Relaxed point defects in Zn2CdBeTe4 (Pmn21)

Each is one defect in a periodic cell, named by the atoms that it adds and removes. Nearby atoms may have rearranged, and its site needn't be the most stable one. Unless it was free, the lattice is the bulk crystal's, which may come from another functional.

One interstitial H atom (Be6Cd6HTe24Zn12, charge +1), loosely relaxed in r2SCAN+rVV10:
49
Lattice="0 7.3738 -7.0557 8.593 0 -7.0557 -8.593 -7.3738 -7.0557" pbc="T T T"
Te -0.041 -1.069 -18.305
Be -0.054 1.278 -17.598
Te -0.032 -5.963 -15.19
Te -0.026 1.431 -15.161
Te -2.372 -2.441 -14.989
Te 6.255 4.954 -14.985
Te -4.301 1.08 -14.81
Te 4.295 1.092 -14.781
Cd 0.012 -1.208 -14.22
Zn -2.165 -4.907 -14.087
Be -4.318 -1.271 -14.119
Zn -2.193 2.457 -14.083
Zn 2.146 2.423 -14.048
Te -4.371 -1.403 -11.671
Te 4.328 -1.332 -11.658
Te 4.283 5.975 -11.65
Te 1.916 -4.992 -11.509
Te -1.977 -4.937 -11.455
Te -2.032 2.504 -11.451
Te -0.322 -0.912 -11.358
Te 6.606 2.445 -11.447
Te 1.916 2.459 -11.438
Cd -4.341 -6.187 -10.56
Zn -6.516 -2.448 -10.551
Zn 2.128 4.934 -10.555
Zn 6.417 4.919 -10.561
Zn -2.316 -2.519 -10.535
H 0.956 -1.685 -10.545
Cd -4.327 1.151 -10.527
Cd 4.256 1.247 -10.486
Be -0.081 1.409 -10.542
Zn 2.668 -2.823 -10.403
Te -0.028 1.432 -8.117
Te -6.233 -2.459 -7.921
Te 2.355 -2.46 -7.874
Te -2.355 -2.443 -7.931
Te 2.325 4.937 -7.932
Te 4.284 1.099 -7.702
Zn -6.445 -4.938 -7.09
Be -4.295 -1.267 -7.059
Be 4.319 -1.259 -7.034
Cd -0.03 -1.155 -7.038
Zn -2.173 2.485 -7.016
Zn 2.142 2.481 -7.02
Cd 0.002 6.209 -7.002
Te 1.922 2.468 -4.4
Te 0.019 -1.059 -4.235
Zn -2.116 -2.383 -3.493
Be -0.029 1.293 -3.528

One interstitial H atom (Be6Cd6HTe24Zn12, charge -1), relaxed in r2SCAN+rVV10:
49
Lattice="0 7.3738 -7.0557 8.593 0 -7.0557 -8.593 -7.3738 -7.0557" pbc="T T T"
Te -0.004 -1.085 -18.297
Te 0.006 -6.07 -15.228
Te -2.347 -2.504 -15.065
Te -0.002 1.325 -15.147
Te 6.27 4.882 -15.019
Te -4.257 1.038 -14.811
Te 4.284 1.045 -14.804
Cd 0.012 -1.291 -14.161
Zn -2.116 -4.957 -14.147
Be -4.281 -1.329 -14.133
Zn -2.108 2.426 -14.083
Zn 2.118 2.415 -14.083
Te -4.337 -1.457 -11.697
Te 4.272 -1.444 -11.69
Te 4.327 5.89 -11.68
Te 2.009 -4.943 -11.553
Te -2.009 -4.962 -11.527
Te 6.645 2.348 -11.497
Te 1.968 2.412 -11.456
Te -0.022 -1.079 -11.358
Te -1.99 2.402 -11.45
Zn -6.541 -2.527 -10.659
Zn 6.538 4.843 -10.656
Cd -4.277 -6.28 -10.557
Zn -2.145 -2.5 -10.622
Zn 2.054 -2.513 -10.579
Cd -4.336 1.104 -10.553
Cd 4.299 1.118 -10.572
Be -0.015 1.253 -10.624
Zn 2.162 4.88 -10.574
Be 0.005 -4.839 -10.181
H 0.01 -3.578 -9.638
Te 0.01 1.339 -8.167
Te -6.228 -2.507 -8.007
Te -2.355 -2.483 -7.975
Te 2.376 -2.494 -7.949
Te 2.347 4.876 -7.948
Te 4.322 1.03 -7.764
Zn -6.438 -4.96 -7.12
Be -4.29 -1.326 -7.077
Cd 0.007 -1.27 -7.075
Be 4.319 -1.333 -7.068
Zn -2.141 2.393 -7.075
Zn 2.17 2.396 -7.06
Cd 0.01 6.096 -6.931
Te 1.975 2.345 -4.434
Te 0.004 -1.166 -4.254
Be 0.001 1.191 -3.567
Zn -2.182 -2.483 -3.541

One interstitial H atom (Be6Cd6HTe24Zn12, atomic moments summing to 0.6 μB), loosely relaxed in r2SCAN+rVV10:
49
Lattice="0 7.3738 -7.0557 8.593 0 -7.0557 -8.593 -7.3738 -7.0557" pbc="T T T"
Te -0.052 -1.078 -18.293
Be -0.024 1.287 -17.621
Te -0.02 -5.958 -15.182
Te -0.006 1.457 -15.187
Te -2.385 -2.46 -15.004
Te 6.267 4.947 -14.975
Te 2.335 -2.44 -14.945
Te -4.289 1.085 -14.779
Te 4.307 1.079 -14.779
Cd -0.031 -1.167 -14.192
Zn -2.175 -4.919 -14.089
Be -4.32 -1.283 -14.105
Zn -2.162 2.468 -14.063
Zn 2.166 2.42 -14.028
Te -4.4 -1.428 -11.657
Te 4.326 -1.378 -11.645
Te 4.285 5.988 -11.629
Te 1.959 -5.002 -11.473
Te -1.963 -4.928 -11.457
Te -0.519 -0.814 -11.461
Te 1.924 2.432 -11.418
Te 6.604 2.432 -11.438
Te -2.018 2.57 -11.432
H 1.103 -1.731 -10.784
Be -0.107 1.392 -10.562
Zn 2.13 4.92 -10.559
Zn 6.409 4.908 -10.565
Cd -4.316 -6.173 -10.53
Zn -6.523 -2.45 -10.523
Zn -2.295 -2.501 -10.535
Cd -4.283 1.15 -10.536
Cd 4.257 1.179 -10.503
Zn 2.393 -2.652 -10.449
Te -0.024 1.398 -8.124
Te -2.343 -2.439 -7.925
Te 2.32 4.928 -7.929
Te 2.4 -2.494 -7.843
Te 4.277 1.077 -7.706
Cd 0.031 -1.206 -7.057
Zn -6.444 -4.92 -7.037
Be -4.281 -1.273 -7.033
Be 4.323 -1.281 -7.006
Zn -2.157 2.468 -7.013
Zn 2.131 2.466 -7.024
Cd 0.004 6.206 -6.99
Te 1.934 2.465 -4.39
Te 0.037 -1.048 -4.235
Zn -2.115 -2.347 -3.495
Be -0.015 1.293 -3.522
